Hf2TiPt2NiAl3 (Amm2)

This crystal was built from Hf3Pt2NiAl3 (P-62m; itself a constructed crystal) by replacing 33.3% of the Hf by Ti in an ordered pattern.

r2SCAN: meta-GGA DFT (our DFT code), gave the structure
HSE06: hybrid DFT (our DFT code), relaxed for itself
PBEsol: plane-wave DFT (our DFT code), relaxed for itself

Computing times, on virtual CPUs of a shared AMD EPYC server
Method | k-points | One run
r2SCAN (our DFT code) | 5×5×9 | 99 s on 1 CPU
r2SCAN (VASP) | 5×5×9 | not given
PBEsol (our DFT code) | 5×5×9 | 70 s on 1 CPU
r2SCAN (our DFT code, second run) | 5×5×9 | 52 s on 1 CPU
OFR2 (VASP) | 5×5×9 | not given
HSE06 (our DFT code) | 5×5×9 | 95 s on 6 CPUs
One run is the wall time to compute the 9-atom cell from scratch, at fixed geometry with those k-points, plus any analysis of its bands, orbitals and charges, which differs between methods.

A machine-learned potential finds that this structure, once disturbed, distorts and gains at least 7 meV per atom. The properties listed below are for a state with no moment on Ni. HSE06 tends to make a metal's bands too wide and its moments too large, so a GGA is often nearer to measurement. The density of states is a broadened average over interpolated bands, and can be 20% or more from the value at the Fermi level itself.

Method | Formation energy (eV/atom) | Volume per atom (Å³) | Bulk modulus (GPa) | Density of states within 0.4 eV of E_F (states/eV per atom)
r2SCAN | −0.923 | 16.25 | 168 | 0.40
HSE06 | −0.966 | 16.25 | 168 | 0.27
PBEsol | −0.863 | 16.03 | 167 | 0.47

It has no band gap in r2SCAN. It has none in HSE06 either.

At 0 K, PBEsol finds no imaginary vibration at the zone centre, though the machine-learned potential PET-OMat-S finds it unstable, with imaginary vibration in a supercell of 36 atoms (down to 46i cm⁻¹).

The crystal is orthorhombic (Amm2). Its primitive cell in JSON:
{"lattice_angstrom": [[7.0025, -0.008, 0.0], [-3.5082, 6.0764, 0.0], [0.0, 0.0, 3.4395]], "species": ["Al", "Al", "Al", "Ni", "Ti", "Hf", "Hf", "Pt", "Pt"], "fractional": [[0.0, 0.2494, 0.5], [0.2422, 0.9936, 0.5], [0.7578, 0.7514, 0.5], [0.0, 0.9984, 0.0], [0.0, 0.6087, 0.0], [0.6031, 0.9994, 0.0], [0.3969, 0.3962, 0.0], [0.6731, 0.338, 0.5], [0.3269, 0.6649, 0.5]]}